Relaxed structures: amorphous SiO2/HfO2 with an oxide layer of 75% Pr and 25% Be

Each slab has the added oxide between SiO2 below and HfO2 above. Learned potentials melted, quenched and relaxed it. DFT then relaxed only its middle, for up to 12 steps.

A slab (Be2Hf24O107Pr6Si24), relaxed in r2SCAN:
163
Lattice="10.5 0 0 0 10.5 0 0 0 29" pbc="T T F"
O 0.8 4.905 5.216
O 2.121 7.28 5.2
O 3.674 9.359 5.506
O 4.831 1.484 5.61
O 0.813 2.128 5.562
O 10.127 7.461 5.571
O 3.021 3.514 5.677
Si 0.868 6.426 5.784
O 6.137 9.443 5.841
Si 1.425 3.586 5.965
O 0.05 10.174 5.974
Si 4.831 10.38 6.084
Si 3.241 7.932 6.172
Si 4.372 2.923 6.366
O 5.405 4.219 6.35
O 4.287 6.705 6.357
Si 9.913 8.779 6.525
O 6.742 6.724 6.593
Si 0.687 0.964 6.712
Si 6.857 8.357 6.837
O 8.355 8.876 6.755
Si 5.452 5.758 6.963
O 1.055 6.288 7.403
O 2.126 0.716 7.454
O 1.073 3.748 7.54
O 2.691 8.242 7.69
O 4.603 10.493 7.676
O 10.264 1.556 7.935
O 4.023 2.496 7.909
O 0.096 8.623 7.987
Si 3.498 0.993 8.307
Si 1.317 7.613 8.293
O 6.269 8.581 8.323
O 5.309 5.519 8.57
Si 0.381 2.865 8.694
O 9.761 3.798 9.386
O 7.565 5.075 9.64
O 1.561 7.304 9.848
O 3.5 0.79 9.888
O 1.353 2.454 9.898
Si 6.586 8.336 9.926
Si 6.048 5.468 9.956
O 8.159 8.166 10.291
Si 8.902 4.666 10.424
O 5.93 6.966 10.558
O 5.971 9.524 10.806
O 5.385 4.373 10.902
O 9.609 6.049 10.902
O 2.1 9.533 11.249
Si 1.426 8.039 11.267
Si 3.069 0.323 11.354
Si 1.676 2.868 11.431
O 2.772 4.044 11.374
Si 9.058 7.488 11.478
O 10.367 8.477 11.556
O 8.48 3.808 11.735
Si 4.242 4.28 12.033
O 2.132 1.442 12.091
O 0.452 3.415 12.306
O 4.254 0.04 12.374
Si 5.739 9.854 12.392
O 1.887 7.373 12.618
O 6.83 0.455 12.851
O 4.5 2.942 12.895
Si 9.444 3.131 12.865
O 8.428 7.313 12.945
O 9.23 1.536 12.959
O 4.323 5.575 12.965
O 5.695 8.65 13.444
Pr 0.871 9.65 13.742
Si 8.142 0.617 13.809
O 8.986 9.747 13.905
Pr 6.473 6.298 14.011
O 9.183 3.763 14.291
Si 4.739 3.087 14.495
Pr 2.619 6.199 14.489
Be 8.797 8.274 14.485
O 6.088 3.96 14.727
O 10.311 8.046 15.054
O 7.745 1.19 15.242
O 4.685 1.605 15.164
Be 9.599 4.938 15.171
O 2.334 8.66 15.17
O 3.519 3.818 15.333
O 4.754 6.874 15.531
O 7.574 7.961 15.487
O 0.558 5.103 15.606
O 8.276 5.484 15.789
Pr 5.352 9.232 15.8
O 1.784 1.124 16.422
Pr 7.522 3.167 16.397
Hf 1.052 8.131 16.673
Hf 3.55 2.09 16.814
O 2.192 6.516 17.001
Hf 7.948 6.868 17.259
O 4.986 0.523 17.472
Pr 4.383 5.639 17.482
O 5.182 3.345 17.627
Hf 0.781 5.069 17.579
O 9.601 3.933 17.735
O 10.03 6.803 17.704
O 6.358 8.278 17.696
O 2.541 3.947 17.807
O 10.285 9.328 17.835
O 2.413 9.221 17.887
O 6.701 5.427 18.032
Hf 1.107 0.441 18.219
O 2.703 1.51 18.807
O 7.38 2.263 18.889
O 10.195 1.483 19.065
Hf 5.855 0.758 19.213
O 4.442 7.266 19.349
O 8.177 7.421 19.422
Hf 6.187 3.825 19.491
Hf 10.088 8.214 19.548
Hf 9.501 3.198 19.58
O 1.25 7.175 19.633
Hf 2.909 3.246 19.698
Hf 6.312 8.184 19.677
Hf 2.865 8.434 19.651
O 0.89 4.162 19.882
O 7.34 9.97 19.933
O 4.82 2.219 19.997
O 4.354 4.693 20.032
O 1.016 9.764 20.119
O 4.576 9.783 20.083
O 7.98 4.506 20.182
O 2.692 3.388 21.73
O 6.189 3.39 21.732
O 9.691 3.385 21.734
O 2.691 8.636 21.746
O 6.19 8.638 21.746
O 9.69 8.634 21.745
O 2.692 0.663 21.934
O 6.194 0.663 21.936
O 9.692 0.657 21.939
O 2.691 5.915 21.931
O 6.197 5.915 21.936
O 9.693 5.913 21.932
Hf 0.942 4.8 22.216
Hf 4.442 4.803 22.216
Hf 7.944 4.8 22.22
Hf 0.943 10.048 22.23
Hf 4.442 10.05 22.23
Hf 7.941 10.048 22.232
Hf 2.693 2.139 23.316
Hf 6.193 2.138 23.317
Hf 9.693 2.134 23.318
Hf 2.692 7.381 23.325
Hf 6.194 7.383 23.327
Hf 9.694 7.381 23.325
O 0.943 0.99 23.748
O 4.443 0.992 23.746
O 0.945 3.429 23.687
O 4.439 3.431 23.687
O 7.938 3.427 23.689
O 0.942 6.234 23.747
O 4.442 6.236 23.745
O 7.948 6.234 23.75
O 0.942 8.676 23.701
O 4.441 8.676 23.701
O 7.938 8.675 23.703
O 7.943 0.989 23.751

A slab (Be2Hf24O107Pr6Si24), relaxed in r2SCAN:
163
Lattice="10.5 0 0 0 10.5 0 0 0 29" pbc="T T F"
O 8.537 1.519 5.207
O 7.627 9.33 5.244
O 7.318 6.586 5.309
O 9.685 7.836 5.44
O 8.149 4.062 5.482
O 0.241 3.421 5.55
O 1.026 5.926 5.714
Si 7.677 0.293 5.938
Si 9.214 2.897 5.867
O 5.529 4.662 5.854
Si 8.112 7.9 5.874
Si 7.079 5.138 6.044
O 2.837 4.144 6.102
Si 0.442 7.311 6.292
O 6.146 0.677 6.372
Si 1.261 4.443 6.351
O 1.574 8.473 6.558
Si 4.309 4.074 6.78
O 4.557 2.524 7.092
O 8.451 0.153 7.356
O 9.367 2.627 7.465
O 7.882 7.853 7.495
O 7.405 5.312 7.636
Si 5.653 1.527 7.691
O 10.353 6.924 7.743
O 3.285 7.091 7.856
Si 2.449 8.462 7.942
O 0.984 4.418 7.971
Si 8.473 1.536 8.225
O 4.376 4.827 8.215
O 7.002 2.208 8.294
O 3.362 9.729 8.29
Si 7.291 6.694 8.484
O 5.745 7.101 8.632
Si 4.351 6.326 8.79
O 5.13 0.744 8.992
O 1.456 8.33 9.226
Si 0.135 7.357 9.287
Si 0.314 4.419 9.423
O 2.652 1.508 9.537
Si 3.694 0.235 9.581
O 9.209 4.109 9.569
O 8.976 1.064 9.673
O 8.014 6.394 9.89
O 0.461 5.941 10.046
O 1.29 3.563 10.323
Si 8.031 4.849 10.444
O 4.242 6.008 10.391
O 9.888 8.209 10.411
O 6.478 4.366 10.452
O 4.005 3.392 10.63
Si 2.56 2.637 10.695
Be 0.687 9.073 10.896
O 0.583 0.131 11.042
Si 4.934 4.645 11.003
Si 9.646 0.859 11.125
O 3.673 10.22 11.083
O 9.732 2.363 11.701
O 8.63 4.821 11.954
O 1.409 8.41 12.094
O 2.275 2.234 12.233
O 8.776 10.486 12.185
Pr 10.468 6.74 12.494
O 5.051 4.741 12.597
Si 9.451 3.563 12.732
Pr 2.115 0.002 12.97
O 0.325 4.319 13.112
O 8.938 8.051 13.409
Be 1.563 3.235 13.486
Si 9.121 9.634 13.604
Pr 6.557 1.634 13.879
O 8.475 3.005 13.868
O 2.823 4.086 14.061
Si 4.348 4.605 14.066
O 0.13 9.831 14.233
O 8.005 10.412 14.505
O 0.99 2.216 14.563
O 5.179 3.37 14.813
O 4.523 5.953 14.89
O 5.368 10.424 15.115
O 2.871 0.311 15.898
O 7.208 8.191 15.895
Pr 9.511 2.51 16.038
O 7.04 1.913 16.13
Pr 2.697 2.695 16.126
O 7.812 4.683 16.326
O 3.689 8.501 16.251
Pr 1.026 8.844 16.336
Si 4.255 10.011 16.25
O 1.794 6.686 16.378
Hf 7.166 10.067 16.397
Hf 3.699 6.478 16.673
O 9.139 0.233 16.817
Hf 6.025 3.601 16.803
Hf 7.772 6.614 16.874
O 4.057 4.47 17.236
O 0.877 3.192 17.398
O 9.535 7.708 17.378
O 5.909 6.354 17.499
O 4.65 2.206 17.596
O 5.217 10.126 17.605
O 0.749 10.094 18.295
O 7.528 9.592 18.423
O 9.182 2.327 18.467
Hf 9.24 0.158 18.81
O 6.548 3.674 18.787
O 3.753 6.715 18.764
O 7.998 6.635 19.024
Si 9.511 7.365 18.996
O 0.352 6.482 19.174
Hf 4.082 3.099 19.272
O 2.439 1.78 19.404
Hf 0.721 3.109 19.366
Hf 5.699 6.509 19.476
Hf 6.019 10.246 19.602
O 2.287 4.407 19.662
Hf 8.002 3.02 19.913
Hf 2.132 6.519 19.938
Hf 1.752 10.397 19.926
O 7.654 1.038 20.031
O 9.64 8.64 20.006
O 5.344 8.384 20.145
O 2.332 8.522 20.061
O 0.006 1.172 20.237
O 4.874 1.324 20.18
O 9.707 4.265 20.168
O 4.865 4.842 20.241
O 0.967 3.032 21.826
O 6.215 3.037 21.805
O 0.966 6.537 21.829
O 6.213 6.541 21.808
O 0.967 10.039 21.827
O 6.213 10.048 21.804
O 3.686 3.039 22.009
O 8.94 3.034 22.013
O 3.683 6.541 22.006
O 8.94 6.538 22.016
O 3.684 10.04 22.007
O 8.94 10.037 22.011
Hf 4.803 1.29 22.288
Hf 10.058 1.286 22.308
Hf 4.802 4.79 22.289
Hf 10.055 4.785 22.311
Hf 4.801 8.292 22.287
Hf 10.056 8.288 22.31
Hf 2.222 3.036 23.408
Hf 7.463 3.035 23.394
Hf 2.222 6.538 23.408
Hf 7.463 6.538 23.395
Hf 2.222 10.038 23.409
Hf 7.463 10.039 23.393
O 0.927 1.29 23.785
O 3.371 1.287 23.826
O 6.171 1.294 23.765
O 8.613 1.285 23.827
O 0.925 4.787 23.785
O 3.369 4.79 23.823
O 6.17 4.792 23.762
O 8.609 4.785 23.826
O 0.926 8.289 23.785
O 3.37 8.288 23.825
O 6.171 8.297 23.758
O 8.611 8.289 23.828

A slab (Be2Hf24O107Pr6Si24), relaxed in r2SCAN:
163
Lattice="10.5 0 0 0 10.5 0 0 0 29" pbc="T T F"
O 0.289 7.352 5.279
O 8.168 8.371 5.277
O 7.539 0.433 5.437
O 5.524 9.154 5.409
O 8.546 5.795 5.487
O 2.95 8.216 5.484
O 7.878 3.098 5.813
Si 9.219 7.242 5.812
Si 7.068 9.426 5.879
O 3.415 0.221 6.139
Si 4.06 9.236 6.138
O 9.895 1.526 6.206
O 10.325 4.081 6.184
Si 1.636 7.568 6.205
Si 8.265 1.59 6.314
O 1.94 2.366 6.332
Si 8.732 4.411 6.305
Si 0.412 2.685 6.749
O 2.099 6.208 6.978
Si 2.875 1.327 7.183
O 9.375 7.399 7.429
O 1.203 8.597 7.395
O 7.112 9.356 7.511
O 4.313 8.902 7.689
O 4.19 2.051 7.829
O 8.316 4.594 7.849
O 7.849 1.303 7.893
O 9.588 9.929 8.143
Si 10.303 8.498 8.193
O 1.874 0.763 8.373
O 0.317 2.795 8.378
O 5.764 4.244 8.378
O 3.12 4.274 8.403
Si 2.657 5.803 8.453
Si 8.041 10.284 8.478
Si 4.426 3.384 8.732
O 3.954 6.67 8.908
Si 7.253 4.38 9.098
Si 4.394 8.188 9.125
Si 1.019 1.749 9.384
O 1.546 6.003 9.588
O 10.478 8.059 9.738
O 5.88 8.305 9.748
O 7.855 2.926 9.757
O 7.621 10.24 10.01
O 10.13 1.307 10.197
O 4.5 2.991 10.314
O 3.389 8.777 10.261
O 1.914 2.553 10.45
O 7.05 5.292 10.37
Si 9.151 2.55 10.551
Si 0.654 6.876 10.648
Si 6.549 9.314 10.804
Si 3.262 2.669 11.363
O 10.166 5.903 11.384
O 5.452 10.311 11.447
Si 3.203 7.989 11.699
O 9.558 3.363 11.783
O 1.626 7.599 11.775
O 3.327 1.197 12.016
O 4.19 6.797 12.002
O 7.327 8.584 11.978
Be 10.275 4.666 12.211
Pr 5.658 4.909 12.236
O 3.408 3.831 12.44
Si 4.336 0.082 12.57
O 3.393 9.243 12.838
O 6.407 2.708 13.079
O 0.508 4.472 13.554
Si 7.442 8.931 13.566
O 7.604 0.134 13.781
O 5.007 0.603 13.938
Si 6.434 1.44 14.049
O 8.814 8.252 14.02
O 6.114 8.395 14.278
O 5.268 5.476 14.545
Pr 2.807 4.706 14.599
O 9.545 2.562 14.898
Si 10.12 4.075 14.862
Pr 2.108 9.062 15.046
O 8.93 5.177 15.09
Hf 8.981 0.738 15.503
O 6.943 1.796 15.543
O 3.046 6.827 15.499
O 0.262 10.427 15.571
Hf 5.227 7.208 15.658
Hf 8.981 7.233 15.739
O 0.572 7.439 15.784
O 0.741 4.263 16.043
O 7.101 6.662 16.235
O 4.186 9.033 16.212
O 3.789 3.702 16.357
Pr 6.866 4.243 16.368
O 8.318 9.262 16.432
Be 1.905 6.945 16.665
O 8.809 0.946 17.516
O 5.024 6.064 17.624
O 2.101 8.257 17.649
O 9.561 6.624 17.7
O 8.772 4.001 17.814
O 2.043 5.739 17.842
O 2.215 0.39 17.897
O 5.357 0.575 17.89
Hf 0.102 4.759 17.92
Pr 0.094 9.645 17.966
Hf 7.207 10.015 18.031
Hf 3.874 4.433 18.12
Hf 3.84 9.595 18.11
O 5.81 3.476 18.442
O 5.84 8.569 18.358
O 0.734 3.067 18.814
O 8.457 8.943 19.119
Pr 9.002 2.296 19.377
O 3.503 2.935 19.413
Hf 1.969 1.602 19.472
Hf 5.293 1.809 19.454
Hf 5.405 6.951 19.45
Hf 2.018 7.093 19.485
Hf 9.083 7.133 19.576
O 3.704 8.223 19.645
O 7.121 0.791 19.815
O 0.388 8.183 19.762
O 0.225 0.619 19.93
O 0.179 5.63 19.913
O 7.242 6.152 19.924
O 3.755 0.45 19.993
O 3.759 5.696 19.961
O 1.98 1.708 21.633
O 5.477 1.705 21.631
O 8.98 1.703 21.631
O 1.973 6.957 21.627
O 5.479 6.954 21.629
O 8.982 6.954 21.629
O 1.978 4.43 21.822
O 5.48 4.428 21.823
O 8.979 4.425 21.818
O 1.98 9.682 21.824
O 5.479 9.678 21.821
O 8.979 9.678 21.82
Hf 0.23 0.298 22.114
Hf 3.73 0.299 22.115
Hf 7.23 0.296 22.113
Hf 0.228 5.548 22.111
Hf 3.729 5.546 22.11
Hf 7.231 5.545 22.111
Hf 1.978 2.963 23.215
Hf 5.479 2.961 23.214
Hf 8.979 2.961 23.213
Hf 1.977 8.211 23.211
Hf 5.478 8.211 23.211
Hf 8.979 8.21 23.212
O 0.229 1.67 23.587
O 3.73 1.671 23.588
O 7.228 1.669 23.583
O 0.227 4.112 23.64
O 3.728 4.113 23.64
O 7.23 4.112 23.641
O 0.228 6.919 23.585
O 3.725 6.921 23.578
O 7.231 6.919 23.581
O 0.228 9.361 23.641
O 3.729 9.361 23.64
O 7.228 9.36 23.64

A slab (Be2Hf24O107Pr6Si24), relaxed in r2SCAN:
163
Lattice="10.5 0 0 0 10.5 0 0 0 29" pbc="T T F"
O 8.62 4.161 5.199
O 5.714 4.137 5.391
O 0.747 5.16 5.357
O 2.702 7.331 5.484
O 5.277 7.773 5.67
O 3.892 2.138 5.819
O 7.341 6.293 5.808
Si 7.195 4.681 5.869
Si 10.064 4.243 6.018
O 3.81 9.864 5.996
O 3.202 4.806 6.107
Si 2.022 5.938 6.073
Si 4.367 3.67 6.241
Si 3.845 8.242 6.238
O 0.061 2.708 6.367
Si 6.628 7.547 6.524
O 7.486 8.92 6.457
O 9.301 0.423 6.637
Si 3.911 0.792 6.777
Si 8.727 9.537 7.288
O 7.202 4.192 7.407
O 9.757 8.275 7.37
Si 9.943 1.676 7.492
O 9.688 4.899 7.47
O 1.394 6.51 7.456
O 2.667 0.768 7.787
O 5.21 1.019 7.772
O 4.679 3.568 7.831
O 3.847 7.892 7.842
O 6.277 7.185 8.091
Si 0.535 7.675 8.177
Si 8.517 4.153 8.327
O 8.979 2.593 8.443
O 1.433 8.998 8.42
O 0.371 0.977 8.623
O 8.257 10.079 8.738
Si 1.675 0.043 8.824
Si 5.148 2.332 8.759
Si 4.896 7.31 8.949
O 4.238 5.939 9.533
O 10.496 6.881 9.483
O 6.294 3.152 9.634
O 8.329 4.784 9.761
O 4.123 1.924 9.955
O 5.282 8.079 10.328
Si 8.052 9.894 10.326
O 1.963 0.181 10.409
Si 7.026 4.31 10.575
O 1.973 5.366 10.612
O 7.727 8.344 10.634
O 7.029 0.6 10.811
Si 0.666 6.317 10.854
Si 3.543 5.546 10.969
O 6.491 5.768 11.112
O 9.373 10.203 11.226
Si 6.501 7.496 11.31
Si 4.127 2.485 11.473
O 4.204 4.096 11.468
O 1.154 7.698 11.53
O 7.389 3.321 11.813
O 10.185 5.415 11.787
Si 1.728 0.752 11.887
Si 6.955 1.744 11.989
O 2.722 2.032 12.164
O 3.839 6.505 12.208
O 5.358 1.842 12.333
O 0.268 1.405 12.407
Si 9.467 0.395 12.699
O 6.539 7.643 12.879
O 2.007 10.182 13.022
O 8.109 1.255 13.073
Hf 0.847 8.484 13.254
Si 9.912 5.442 13.418
Be 3.503 7.021 13.637
O 9.957 7.066 13.674
Pr 5.947 5.478 13.782
O 9.763 9.794 13.82
O 8.437 5.037 13.928
O 0.437 4.447 14.236
O 2.183 7.576 14.237
Pr 1.642 2.328 14.612
O 6.348 3.355 14.759
O 4.236 6.443 14.805
O 3.36 3.783 14.952
Pr 8.569 3.186 15.482
Pr 8.501 7.686 15.503
O 10.417 1.491 15.891
Hf 4.841 2.775 15.867
Pr 2.271 5.835 15.875
O 6.724 6.338 15.897
O 3.173 1.372 16.111
O 5.878 1.093 16.196
O 10.44 6.69 16.191
O 5.212 4.051 17.381
O 1.068 4.27 17.409
O 8.499 4.495 17.384
O 8.399 9.529 17.412
O 8.311 1.549 17.459
Hf 10.071 0.474 17.612
O 1.414 9.842 17.631
Hf 3.148 0.373 17.845
Hf 6.667 0.363 17.799
Hf 6.495 5.902 17.836
O 8.358 6.946 17.827
O 4.809 9.712 17.786
Hf 10.171 5.893 17.974
O 4.554 6.632 18.099
O 1.78 6.729 18.1
O 0.151 1.938 18.825
O 3.161 2.201 18.799
Be 3.15 6.27 18.911
O 6.111 1.895 19.006
Hf 1.424 3.438 19.15
Pr 8.38 3.065 19.167
Hf 4.846 3.392 19.276
Hf 4.848 8.347 19.339
Hf 1.422 8.444 19.308
Hf 8.404 8.45 19.265
O 6.598 7.351 19.393
O 10.185 7.37 19.452
O 6.51 4.627 19.63
O 3.139 4.742 19.621
O 10.028 9.901 19.595
O 10.255 4.601 19.708
O 6.748 9.852 19.674
O 3.056 9.955 19.719
O 3.128 7.45 19.955
O 1.376 3.521 21.376
O 4.875 3.526 21.374
O 8.383 3.521 21.376
O 1.38 8.77 21.384
O 4.878 8.775 21.381
O 8.387 8.77 21.385
O 1.375 0.798 21.579
O 4.877 0.8 21.573
O 8.38 0.797 21.578
O 1.378 6.049 21.577
O 8.38 6.049 21.573
O 4.879 6.053 21.569
Hf 3.129 4.938 21.857
Hf 6.628 4.939 21.857
Hf 10.129 4.936 21.862
Hf 3.126 10.187 21.866
Hf 6.627 10.188 21.866
Hf 10.129 10.184 21.87
Hf 1.376 2.276 22.964
Hf 4.876 2.276 22.958
Hf 8.377 2.273 22.962
Hf 1.379 7.521 22.968
Hf 4.88 7.523 22.963
Hf 8.382 7.52 22.967
O 3.126 3.571 23.332
O 6.625 3.57 23.328
O 10.127 3.569 23.337
O 3.127 8.819 23.34
O 6.63 8.818 23.337
O 10.132 8.817 23.346
O 3.127 1.13 23.388
O 6.625 1.13 23.386
O 10.126 1.128 23.392
O 3.132 6.376 23.385
O 6.629 6.376 23.384
O 10.128 6.375 23.39

A slab (Be2Hf24O107Pr6Si24), relaxed in r2SCAN:
163
Lattice="10.5 0 0 0 10.5 0 0 0 29" pbc="T T F"
O 3.919 6.022 5.441
O 6.755 5.609 5.451
O 9.316 6.219 5.458
O 10.026 8.776 5.457
O 8.464 3.611 5.625
O 1.366 6.71 5.624
O 8.96 0.891 5.84
Si 8.218 5.173 6.024
Si 10.4 7.28 6.025
O 2.693 2.35 6.138
Si 5.292 5.45 6.125
O 5.055 3.831 6.192
O 0.951 0.298 6.305
Si 9.948 10.167 6.308
Si 8.991 2.382 6.545
Si 2.692 6.386 6.476
O 4.995 1.237 6.832
Si 4.161 2.634 6.81
O 0.071 2.704 6.817
Si 1.38 1.749 6.904
O 3.12 7.67 7.37
O 5.299 9.043 7.444
O 5.401 6.365 7.492
O 2.547 5.173 7.569
O 8.339 5.241 7.644
O 10.437 7.407 7.656
O 9.418 9.768 7.806
O 8.08 2.36 7.898
Si 5.199 0.071 7.959
Si 4.609 7.704 8.027
O 3.86 3.095 8.332
O 1.715 1.569 8.467
O 6.625 0.3 8.666
Si 9.597 8.398 8.656
O 3.906 0.121 8.937
Si 3.162 4.442 8.896
O 8.208 7.57 8.925
Si 8.342 5.941 9.084
Si 7.589 1.454 9.191
O 4.777 7.903 9.602
Si 2.824 1.069 9.708
O 7.051 5.283 9.785
O 4.003 5.518 9.83
O 9.64 5.521 9.926
O 8.784 0.726 10.017
O 2.001 4.056 10.018
O 10.488 8.413 9.986
O 6.703 2.247 10.32
O 3.99 1.946 10.639
Si 4.529 6.799 10.724
O 1.889 0.442 10.832
Si 5.39 2.367 11.323
Si 6.595 5.094 11.325
O 5.47 3.99 11.548
Si 9.509 5.352 11.518
Si 8.54 0.297 11.59
Si 1.664 4.188 11.61
O 5.854 6.495 11.622
Si 10.364 8.264 11.566
O 3.648 7.565 11.838
O 7.097 10.216 11.833
O 0.052 4.234 11.943
O 8.063 4.805 12.046
O 9.764 6.845 12.118
O 9.615 9.582 12.075
O 2.123 5.627 12.236
O 1.284 8.315 12.325
O 9.246 1.52 12.41
O 2.121 2.925 12.466
Si 2.382 7.162 12.736
Pr 0.949 0.693 12.869
O 5.664 1.872 12.875
Pr 6.177 9.489 13.821
Be 2.655 2.798 13.901
Pr 7.901 2.833 13.897
O 7.792 7.443 13.901
O 6.48 4.921 14.143
Be 5.13 2.442 14.28
O 2.475 7.221 14.321
O 3.94 3.34 14.371
O 7.868 0.49 14.544
O 4.065 9.982 14.579
Si 6.825 6.397 14.685
O 1.78 1.908 14.774
O 5.44 7.221 14.901
O 0.204 9.671 15.019
Pr 9.688 7.55 15.235
Pr 3.94 5.423 15.319
O 9.623 2.442 15.41
O 6.145 2.393 15.476
O 1.561 4.833 15.709
Hf 9.215 0.383 15.938
Pr 2.634 9.086 15.911
O 7.679 6.115 16.112
Hf 0.91 2.977 16.255
O 8.287 9.019 16.409
O 3.133 6.899 17.1
O 0.445 0.99 17.165
Hf 6.377 2.257 17.419
O 5.215 4.343 17.369
O 0.186 7.259 17.372
O 5.399 0.413 17.509
O 7.904 0.892 17.512
O 10.38 4.269 17.514
O 5.88 7.585 17.731
O 2.505 3.776 17.849
Hf 1.528 5.664 17.783
Hf 6.77 5.681 17.885
Hf 6.938 9.43 17.882
O 7.636 3.687 18.217
O 3.209 9.249 18.353
Hf 4.171 7.527 18.921
O 2.522 1.343 19.038
O 8.34 6.036 19.027
Hf 4.212 0.37 19.135
Hf 0.715 0.7 19.064
Hf 4.037 4.15 19.084
Hf 9.696 7.641 19.144
Hf 9.365 4.168 19.159
O 8.212 8.912 19.184
O 5.216 2.338 19.334
O 2.932 5.882 19.337
O 10.464 2.43 19.642
O 5.461 5.737 19.562
O 0.285 5.773 19.599
O 0.418 9.259 19.602
O 5.464 9.278 19.636
O 4.249 0.556 21.258
O 9.499 0.561 21.256
O 4.253 4.057 21.259
O 9.502 4.062 21.258
O 4.255 7.562 21.261
O 9.506 7.554 21.259
O 1.524 0.555 21.452
O 6.774 0.557 21.455
O 1.528 4.057 21.454
O 6.778 4.058 21.453
O 1.533 7.556 21.452
O 6.78 7.555 21.454
Hf 0.41 2.307 21.739
Hf 5.66 2.307 21.742
Hf 0.412 5.807 21.743
Hf 5.663 5.806 21.743
Hf 0.413 9.304 21.739
Hf 5.661 9.305 21.743
Hf 2.995 0.555 22.841
Hf 8.245 0.557 22.84
Hf 2.995 4.054 22.843
Hf 8.247 4.057 22.842
Hf 2.999 7.555 22.844
Hf 8.249 7.555 22.843
O 4.287 2.306 23.211
O 9.537 2.309 23.208
O 4.29 5.804 23.212
O 9.541 5.806 23.214
O 4.29 9.307 23.216
O 9.539 9.308 23.207
O 1.846 2.304 23.268
O 7.097 2.308 23.27
O 1.849 5.806 23.272
O 7.1 5.806 23.271
O 1.848 9.304 23.268
O 7.099 9.305 23.269

A slab (Be2Hf24O107Pr6Si24), relaxed in r2SCAN:
163
Lattice="10.5 0 0 0 10.5 0 0 0 29" pbc="T T F"
O 10.09 9.16 5.317
O 9.346 1.275 5.401
O 10.116 6.56 5.386
O 9.196 4.045 5.532
O 2.081 8.043 5.626
Si 0.441 7.893 5.898
O 7.469 5.895 6.067
Si 9.2 10.285 6.093
Si 9.087 5.543 6.178
O 4.703 9.292 6.217
O 7.614 9.796 6.189
Si 9.341 2.633 6.322
O 5.853 1.203 6.383
O 4.55 5.86 6.373
Si 3.198 8.731 6.698
Si 6.062 10.117 6.728
O 5.995 3.833 6.844
Si 6.083 5.442 6.84
O 0.166 2.857 7.224
Si 6.465 2.39 7.326
O 8.076 2.392 7.301
O 2.293 9.936 7.293
O 0.282 7.858 7.54
O 10.027 10.475 7.498
O 1.754 5.787 7.641
Si 3.392 6.002 7.575
O 9.614 5.577 7.754
O 3.493 7.612 7.851
Si 1.002 10.329 8.192
O 6.267 6.156 8.283
O 6.15 9.936 8.345
Si 0.398 6.431 8.35
O 3.85 4.76 8.544
O 1.461 1.271 8.774
O 6.029 2.026 8.844
Si 0.568 2.601 8.766
O 1.536 3.773 9.27
Si 5.924 0.543 9.486
O 0.985 9.407 9.488
O 9.829 2.509 9.827
Si 3.013 4.151 9.82
Si 6.178 6.322 9.917
O 0.602 6.612 9.931
O 4.396 0.392 10.042
O 5.526 7.814 10.287
O 3.639 2.894 10.601
O 7.686 6.469 10.61
O 5.329 5.204 10.708
O 6.928 0.461 10.76
O 2.47 5.144 11.058
Si 3.835 1.4 11.191
Si 0.89 5.645 11.226
O 10.177 4.628 11.314
Si 9.849 3.046 11.358
Pr 1.792 8.688 11.368
O 2.559 0.645 11.806
Si 5.211 8.036 11.877
Be 1.114 1.051 12.111
O 0.599 2.471 12.211
O 8.476 2.789 12.159
Si 7.737 6.731 12.224
O 3.72 7.603 12.218
Si 6.294 0.442 12.265
O 5.051 1.52 12.289
O 0.197 10.296 12.271
O 5.684 9.471 12.445
O 0.876 6.612 12.487
O 6.152 6.967 12.695
O 8.571 7.991 12.777
Pr 4.446 5.004 12.882
O 8.092 5.413 13.057
O 7.308 0.905 13.445
Si 8.08 2.338 13.678
O 3.131 2.898 13.752
Si 0.388 9.931 13.827
O 1.385 8.668 13.927
Be 8.609 8.373 14.241
O 1.201 0.692 14.449
O 2.524 5.607 14.439
O 7.154 3.388 14.512
O 9.39 2.258 14.635
Pr 1.027 3.428 14.582
Hf 1.008 6.819 14.621
O 9.554 9.56 14.675
O 4.464 10.272 14.753
Hf 3.222 1.342 14.931
O 10.172 5.319 14.948
Hf 8.176 5.256 15.013
O 5.207 5.438 15.037
O 8.319 7.264 15.365
O 3.925 7.949 15.932
Si 4.919 9.268 15.907
O 6.421 8.874 16.134
O 4.33 2.305 16.196
Hf 3.678 5.858 16.179
Pr 9.926 0.757 16.425
O 1.831 2.062 16.386
O 1.53 7.182 16.544
Pr 6.423 2.981 16.882
O 2.144 4.561 16.947
O 7.905 4.832 17.014
Hf 7.775 7.825 17.276
O 4.287 9.93 17.326
O 1.215 9.866 17.423
O 4.693 4.607 17.51
O 7.859 1.422 17.577
Hf 2.71 8.579 17.579
O 8.676 9.488 17.585
Hf 3.21 2.972 17.817
O 9.286 6.796 18.308
O 3.414 6.824 18.366
O 5.095 2.084 18.619
O 6.511 6.807 18.584
O 10.117 1.414 18.708
Pr 1.093 5.689 18.749
Hf 8.337 0.237 19.121
O 2.717 1.473 19.086
Hf 8.204 5.312 19.063
Hf 1.092 0.277 19.234
Hf 4.612 0.341 19.195
Hf 4.876 5.626 19.21
O 2.91 9.399 19.545
O 3.075 4.338 19.571
O 6.455 4.343 19.628
O 9.859 4.364 19.586
O 6.439 9.928 19.559
O 9.971 9.575 19.765
O 1.191 0.287 21.285
O 4.702 0.281 21.29
O 8.203 0.286 21.287
O 1.186 5.534 21.283
O 4.702 5.531 21.285
O 8.19 5.537 21.286
O 1.191 3.011 21.476
O 4.694 3.005 21.474
O 8.192 3.01 21.478
O 1.197 8.261 21.472
O 4.699 8.258 21.477
O 8.198 8.259 21.483
Hf 2.943 4.124 21.764
Hf 6.443 4.128 21.768
Hf 9.941 4.129 21.767
Hf 2.948 9.377 21.769
Hf 6.45 9.377 21.772
Hf 9.947 9.381 21.77
Hf 1.192 1.544 22.868
Hf 4.695 1.543 22.869
Hf 8.194 1.543 22.869
Hf 1.194 6.794 22.863
Hf 4.697 6.791 22.866
Hf 8.196 6.791 22.87
O 2.945 0.252 23.236
O 6.451 0.253 23.241
O 9.947 0.253 23.243
O 2.944 5.501 23.228
O 6.445 5.502 23.242
O 9.941 5.503 23.238
O 2.943 2.693 23.294
O 6.441 2.694 23.298
O 9.942 2.695 23.296
O 2.945 7.941 23.294
O 6.445 7.943 23.299
O 9.95 7.944 23.296
